Relaxed structures from a DFT study of Si2 adsorbed on Si-terminated PtSi(011) (axes b < a < c)

They can include metastable forms and reference structures, such as a clean host or a free molecule. Learned potentials proposed many of the starting structures, and made any amorphous part.

A slab (Pt48Si50), relaxed in rev-vdW-DF2 with the first 48 atoms held:
98
Lattice="13.2958 0 0 -5.9615 11.8844 0 0 0 22.5" pbc="T T F"
Si 6.135 1.099 6
Si 12.101 1.52 6
Si 1.321 4.07 6
Si 7.286 4.491 6
Si -3.494 7.041 6
Si 2.472 7.462 6
Si 4.988 10.012 6
Si -2.342 10.433 6
Pt 3.877 0.831 6.859
Pt 8.06 2.352 6.859
Pt -0.938 3.802 6.859
Pt 3.245 5.323 6.859
Pt 7.544 6.773 6.859
Pt -1.569 8.294 6.859
Pt 2.729 9.744 6.859
Pt 6.912 11.265 6.859
Pt 10.164 0.376 7.21
Pt 1.167 1.826 7.21
Pt 5.35 3.347 7.21
Pt 9.648 4.797 7.21
Pt 0.535 6.318 7.21
Pt 4.834 7.768 7.21
Pt -4.279 9.289 7.21
Pt 0.019 10.739 7.21
Si 7.906 0.108 8.069
Si 10.422 2.658 8.069
Si 3.091 3.079 8.069
Si 5.607 5.629 8.069
Si -1.723 6.051 8.069
Si 0.793 8.601 8.069
Si 6.758 9.022 8.069
Si -4.021 11.572 8.069
Si 4.608 0.151 9.099
Si 7.124 2.701 9.099
Si -0.206 3.122 9.099
Si 2.31 5.672 9.099
Si 8.275 6.093 9.099
Si -2.505 8.643 9.099
Si 3.461 9.065 9.099
Si 5.977 11.615 9.099
Pt 0.567 0.984 9.958
Pt 4.866 2.433 9.958
Pt 9.049 3.955 9.958
Pt 0.051 5.405 9.958
Pt 4.234 6.926 9.958
Pt 8.533 8.376 9.958
Pt -0.58 9.897 9.958
Pt 3.719 11.347 9.958
Pt 2.136 3.442 10.25
Pt 6.952 0.471 10.268
Pt 11.178 1.978 10.283
Pt 6.367 4.951 10.276
Pt -2.678 6.409 10.253
Pt 1.534 7.912 10.295
Pt 5.814 9.381 10.272
Pt -3.267 10.88 10.27
Si 2.842 1.303 11.121
Si 8.948 1.63 11.116
Si -1.917 4.272 11.102
Si 4.125 4.617 11.12
Si 1.699 10.218 11.125
Si 7.792 10.563 11.122
Si 6.516 7.233 11.201
Si -0.71 7.603 11.158
Si 8.021 4.206 12.238
Si 9.167 7.641 12.239
Si -0.432 1.231 12.283
Si 5.532 1.65 12.288
Si 0.725 4.607 12.278
Si 3.225 7.173 12.281
Si -1.583 10.166 12.279
Si 4.39 10.572 12.288
Pt 10.045 5.495 12.908
Pt 1.552 2.434 13.039
Pt 5.704 3.956 13.018
Pt 5.226 8.375 13.046
Pt 0.405 11.357 13.041
Pt 10.53 0.977 13.094
Pt 0.876 6.9 13.108
Pt -3.929 9.916 13.056
Pt 3.576 0.435 13.199
Pt 7.848 1.913 13.183
Pt -1.238 3.397 13.212
Pt 3.026 4.891 13.206
Pt 2.445 9.333 13.194
Pt 6.688 10.85 13.21
Pt -1.795 7.945 13.284
Pt 7.24 6.344 13.436
Si 9.772 3.192 14.149
Si 1.301 0.209 14.194
Si 3.829 2.725 14.172
Si 4.907 6.165 14.228
Si 7.482 8.711 14.194
Si 0.184 9.126 14.162
Si 2.666 11.633 14.182
Si -0.865 5.587 14.256
Si 8.747 5.226 15.093
Si -2.647 6.697 15.289

A slab (Pt48Si50), relaxed in rev-vdW-DF2 with the first 48 atoms held:
98
Lattice="13.2958 0 0 -5.9615 11.8844 0 0 0 22.5" pbc="T T F"
Si 6.135 1.099 6
Si 12.101 1.52 6
Si 1.321 4.07 6
Si 7.286 4.491 6
Si -3.494 7.041 6
Si 2.472 7.462 6
Si 4.988 10.012 6
Si -2.342 10.433 6
Pt 3.877 0.831 6.859
Pt 8.06 2.352 6.859
Pt -0.938 3.802 6.859
Pt 3.245 5.323 6.859
Pt 7.544 6.773 6.859
Pt -1.569 8.294 6.859
Pt 2.729 9.744 6.859
Pt 6.912 11.265 6.859
Pt 10.164 0.376 7.21
Pt 1.167 1.826 7.21
Pt 5.35 3.347 7.21
Pt 9.648 4.797 7.21
Pt 0.535 6.318 7.21
Pt 4.834 7.768 7.21
Pt -4.279 9.289 7.21
Pt 0.019 10.739 7.21
Si 7.906 0.108 8.069
Si 10.422 2.658 8.069
Si 3.091 3.079 8.069
Si 5.607 5.629 8.069
Si -1.723 6.051 8.069
Si 0.793 8.601 8.069
Si 6.758 9.022 8.069
Si -4.021 11.572 8.069
Si 4.608 0.151 9.099
Si 7.124 2.701 9.099
Si -0.206 3.122 9.099
Si 2.31 5.672 9.099
Si 8.275 6.093 9.099
Si -2.505 8.643 9.099
Si 3.461 9.065 9.099
Si 5.977 11.615 9.099
Pt 0.567 0.984 9.958
Pt 4.866 2.433 9.958
Pt 9.049 3.955 9.958
Pt 0.051 5.405 9.958
Pt 4.234 6.926 9.958
Pt 8.533 8.376 9.958
Pt -0.58 9.897 9.958
Pt 3.719 11.347 9.958
Pt -3.272 10.871 10.243
Pt 6.949 0.464 10.293
Pt 11.16 1.968 10.284
Pt 2.14 3.454 10.288
Pt 6.362 4.943 10.258
Pt -2.667 6.415 10.273
Pt 1.542 7.904 10.256
Pt 5.812 9.386 10.255
Si 2.82 1.294 11.118
Si -1.952 4.269 11.127
Si 4.128 4.624 11.127
Si 6.528 7.244 11.118
Si 1.74 10.204 11.075
Si 7.802 10.553 11.128
Si 8.926 1.653 11.203
Si -0.678 7.571 11.151
Si 5.521 1.681 12.158
Si -0.412 1.228 12.313
Si 8.116 4.207 12.289
Si 0.768 4.607 12.302
Si 3.284 7.141 12.292
Si 9.255 7.594 12.302
Si -1.551 10.119 12.296
Si 4.426 10.56 12.284
Pt 5.783 3.956 12.988
Pt 5.262 8.37 13.03
Pt -3.871 9.897 13.025
Pt 0.399 11.43 12.998
Pt 10.536 0.974 13.111
Pt 1.578 2.421 13.095
Pt 10.085 5.418 13.057
Pt 0.964 6.899 13.064
Pt 2.47 9.33 13.141
Pt 3.593 0.432 13.184
Pt -1.198 3.395 13.206
Pt 7.301 6.373 13.187
Pt 6.717 10.818 13.216
Pt 3.104 4.866 13.259
Pt -1.728 7.862 13.281
Pt 7.825 1.965 13.403
Si 1.326 0.163 14.183
Si 3.89 2.697 14.188
Si 9.83 3.195 14.209
Si -0.939 5.681 14.204
Si 5.035 6.132 14.165
Si 7.527 8.665 14.185
Si 0.24 9.083 14.177
Si 2.722 11.581 14.178
Si 5.922 1.447 14.983
Si 0.764 11.063 15.527

A slab (Pt48Si50), relaxed in rev-vdW-DF2 with the first 48 atoms held:
98
Lattice="13.2958 0 0 -5.9615 11.8844 0 0 0 22.5" pbc="T T F"
Si 6.135 1.099 6
Si 12.101 1.52 6
Si 1.321 4.07 6
Si 7.286 4.491 6
Si -3.494 7.041 6
Si 2.472 7.462 6
Si 4.988 10.012 6
Si -2.342 10.433 6
Pt 3.877 0.831 6.859
Pt 8.06 2.352 6.859
Pt -0.938 3.802 6.859
Pt 3.245 5.323 6.859
Pt 7.544 6.773 6.859
Pt -1.569 8.294 6.859
Pt 2.729 9.744 6.859
Pt 6.912 11.265 6.859
Pt 10.164 0.376 7.21
Pt 1.167 1.826 7.21
Pt 5.35 3.347 7.21
Pt 9.648 4.797 7.21
Pt 0.535 6.318 7.21
Pt 4.834 7.768 7.21
Pt -4.279 9.289 7.21
Pt 0.019 10.739 7.21
Si 7.906 0.108 8.069
Si 10.422 2.658 8.069
Si 3.091 3.079 8.069
Si 5.607 5.629 8.069
Si -1.723 6.051 8.069
Si 0.793 8.601 8.069
Si 6.758 9.022 8.069
Si -4.021 11.572 8.069
Si 4.608 0.151 9.099
Si 7.124 2.701 9.099
Si -0.206 3.122 9.099
Si 2.31 5.672 9.099
Si 8.275 6.093 9.099
Si -2.505 8.643 9.099
Si 3.461 9.065 9.099
Si 5.977 11.615 9.099
Pt 0.567 0.984 9.958
Pt 4.866 2.433 9.958
Pt 9.049 3.955 9.958
Pt 0.051 5.405 9.958
Pt 4.234 6.926 9.958
Pt 8.533 8.376 9.958
Pt -0.58 9.897 9.958
Pt 3.719 11.347 9.958
Pt 6.963 0.454 10.262
Pt 11.194 1.972 10.269
Pt 2.13 3.449 10.282
Pt 6.349 4.949 10.276
Pt -2.676 6.403 10.296
Pt 1.549 7.904 10.255
Pt 5.804 9.384 10.258
Pt -3.269 10.886 10.263
Si 2.825 1.301 11.117
Si 8.952 1.655 11.09
Si -1.946 4.271 11.135
Si 4.096 4.649 11.114
Si 6.51 7.249 11.133
Si -0.677 7.576 11.13
Si 1.72 10.189 11.148
Si 7.795 10.553 11.123
Si 5.493 1.627 12.207
Si -0.412 1.23 12.296
Si 8.1 4.198 12.254
Si 0.764 4.618 12.292
Si 3.245 7.182 12.316
Si 9.224 7.584 12.304
Si -1.589 10.1 12.278
Si 4.39 10.574 12.299
Pt 10.544 1.015 13.024
Pt 5.803 4.031 12.985
Pt 0.953 6.931 13.045
Pt -3.894 9.912 13.027
Pt 0.366 11.281 13.025
Pt 1.554 2.405 13.094
Pt 10.014 5.362 13.132
Pt 5.218 8.386 13.05
Pt 3.59 0.436 13.189
Pt 7.736 1.854 13.173
Pt -1.183 3.429 13.224
Pt 7.279 6.416 13.214
Pt -1.791 7.8 13.215
Pt 6.691 10.826 13.199
Pt 3.071 4.853 13.25
Pt 2.459 9.393 13.289
Si 1.301 0.155 14.191
Si 3.859 2.694 14.197
Si 9.822 3.107 14.19
Si -0.945 5.693 14.187
Si 4.969 6.147 14.2
Si 7.505 8.691 14.181
Si 0.142 9.067 14.153
Si 2.726 11.718 14.22
Si 6.183 2.789 15.057
Si 8.39 1.875 15.728

A slab (Pt48Si50), relaxed in rev-vdW-DF2 with the first 48 atoms held:
98
Lattice="13.2958 0 0 -5.9615 11.8844 0 0 0 22.5" pbc="T T F"
Si 6.135 1.099 6
Si 12.101 1.52 6
Si 1.321 4.07 6
Si 7.286 4.491 6
Si -3.494 7.041 6
Si 2.472 7.462 6
Si 4.988 10.012 6
Si -2.342 10.433 6
Pt 3.877 0.831 6.859
Pt 8.06 2.352 6.859
Pt -0.938 3.802 6.859
Pt 3.245 5.323 6.859
Pt 7.544 6.773 6.859
Pt -1.569 8.294 6.859
Pt 2.729 9.744 6.859
Pt 6.912 11.265 6.859
Pt 10.164 0.376 7.21
Pt 1.167 1.826 7.21
Pt 5.35 3.347 7.21
Pt 9.648 4.797 7.21
Pt 0.535 6.318 7.21
Pt 4.834 7.768 7.21
Pt -4.279 9.289 7.21
Pt 0.019 10.739 7.21
Si 7.906 0.108 8.069
Si 10.422 2.658 8.069
Si 3.091 3.079 8.069
Si 5.607 5.629 8.069
Si -1.723 6.051 8.069
Si 0.793 8.601 8.069
Si 6.758 9.022 8.069
Si -4.021 11.572 8.069
Si 4.608 0.151 9.099
Si 7.124 2.701 9.099
Si -0.206 3.122 9.099
Si 2.31 5.672 9.099
Si 8.275 6.093 9.099
Si -2.505 8.643 9.099
Si 3.461 9.065 9.099
Si 5.977 11.615 9.099
Pt 0.567 0.984 9.958
Pt 4.866 2.433 9.958
Pt 9.049 3.955 9.958
Pt 0.051 5.405 9.958
Pt 4.234 6.926 9.958
Pt 8.533 8.376 9.958
Pt -0.58 9.897 9.958
Pt 3.719 11.347 9.958
Pt 6.944 0.472 10.255
Pt 11.153 1.972 10.262
Pt 2.151 3.438 10.276
Pt 6.359 4.939 10.258
Pt -2.683 6.434 10.269
Pt 1.535 7.907 10.296
Pt 5.809 9.387 10.263
Pt -3.26 10.878 10.281
Si 2.894 1.289 11.114
Si 8.91 1.649 11.149
Si -1.961 4.287 11.09
Si 4.134 4.613 11.133
Si 6.512 7.243 11.123
Si -0.698 7.604 11.135
Si 1.688 10.22 11.131
Si 7.804 10.537 11.117
Si -0.433 1.184 12.207
Si 5.54 1.666 12.316
Si 8.058 4.21 12.3
Si 0.696 4.668 12.254
Si 3.218 7.191 12.303
Si 9.193 7.613 12.296
Si -1.601 10.183 12.292
Si 4.353 10.538 12.278
Pt 10.496 0.931 13.026
Pt 1.576 2.541 12.985
Pt 5.732 3.969 13.05
Pt 10.052 5.425 13.025
Pt 5.219 8.395 13.027
Pt 0.382 11.389 13.045
Pt 0.878 6.901 13.132
Pt -3.933 9.899 13.093
Pt -1.236 3.292 13.172
Pt 3.047 4.929 13.215
Pt 7.252 6.381 13.2
Pt -1.791 7.91 13.225
Pt 2.389 9.326 13.215
Pt 6.69 10.835 13.19
Pt 3.536 0.468 13.251
Pt 7.869 1.954 13.289
Si 1.252 0.204 14.197
Si 3.842 2.743 14.2
Si 9.827 3.236 14.219
Si -1.051 5.718 14.19
Si 4.979 6.152 14.18
Si 7.465 8.663 14.192
Si 0.126 9.138 14.188
Si 2.655 11.621 14.155
Si 0.295 2.324 15.058
Si -1.513 3.886 15.73

A slab (Pt48Si50), relaxed in rev-vdW-DF2 with the first 48 atoms held:
98
Lattice="13.2958 0 0 -5.9615 11.8844 0 0 0 22.5" pbc="T T F"
Si 6.135 1.099 6
Si 12.101 1.52 6
Si 1.321 4.07 6
Si 7.286 4.491 6
Si -3.494 7.041 6
Si 2.472 7.462 6
Si 4.988 10.012 6
Si -2.342 10.433 6
Pt 3.877 0.831 6.859
Pt 8.06 2.352 6.859
Pt -0.938 3.802 6.859
Pt 3.245 5.323 6.859
Pt 7.544 6.773 6.859
Pt -1.569 8.294 6.859
Pt 2.729 9.744 6.859
Pt 6.912 11.265 6.859
Pt 10.164 0.376 7.21
Pt 1.167 1.826 7.21
Pt 5.35 3.347 7.21
Pt 9.648 4.797 7.21
Pt 0.535 6.318 7.21
Pt 4.834 7.768 7.21
Pt -4.279 9.289 7.21
Pt 0.019 10.739 7.21
Si 7.906 0.108 8.069
Si 10.422 2.658 8.069
Si 3.091 3.079 8.069
Si 5.607 5.629 8.069
Si -1.723 6.051 8.069
Si 0.793 8.601 8.069
Si 6.758 9.022 8.069
Si -4.021 11.572 8.069
Si 4.608 0.151 9.099
Si 7.124 2.701 9.099
Si -0.206 3.122 9.099
Si 2.31 5.672 9.099
Si 8.275 6.093 9.099
Si -2.505 8.643 9.099
Si 3.461 9.065 9.099
Si 5.977 11.615 9.099
Pt 0.567 0.984 9.958
Pt 4.866 2.433 9.958
Pt 9.049 3.955 9.958
Pt 0.051 5.405 9.958
Pt 4.234 6.926 9.958
Pt 8.533 8.376 9.958
Pt -0.58 9.897 9.958
Pt 3.719 11.347 9.958
Pt 5.805 9.379 10.249
Pt 6.946 0.475 10.265
Pt 11.141 1.946 10.272
Pt 2.147 3.444 10.262
Pt 6.361 4.938 10.253
Pt -2.678 6.428 10.271
Pt 1.535 7.91 10.298
Pt -3.258 10.883 10.293
Si 2.864 1.301 11.123
Si -1.96 4.268 11.079
Si 4.133 4.616 11.125
Si 6.507 7.243 11.118
Si -0.697 7.597 11.147
Si 1.682 10.223 11.135
Si 7.802 10.527 11.114
Si 8.927 1.633 11.16
Si -0.438 1.21 12.153
Si 5.537 1.669 12.315
Si 8.049 4.207 12.294
Si 0.711 4.663 12.265
Si 3.191 7.191 12.303
Si 9.186 7.629 12.3
Si -1.625 10.182 12.307
Si 4.334 10.593 12.297
Pt 1.542 2.457 12.976
Pt 10.038 5.416 13.017
Pt 5.178 8.395 13.008
Pt 5.728 3.974 13.052
Pt 0.869 6.915 13.137
Pt -3.969 9.934 13.116
Pt 0.368 11.382 13.051
Pt 3.546 0.479 13.247
Pt -1.169 3.372 13.166
Pt 3.015 4.901 13.196
Pt 7.235 6.39 13.198
Pt -1.82 7.898 13.223
Pt 2.387 9.356 13.229
Pt 6.65 10.84 13.163
Pt 10.591 0.979 13.319
Pt 7.872 1.926 13.28
Si 1.217 0.29 14.176
Si 3.802 2.764 14.173
Si 9.771 3.254 14.209
Si -1.059 5.71 14.212
Si 4.95 6.148 14.166
Si 7.436 8.676 14.156
Si 0.111 9.131 14.198
Si 2.634 11.622 14.213
Si 12.434 1.52 15.01
Si -1.658 3.766 15.699
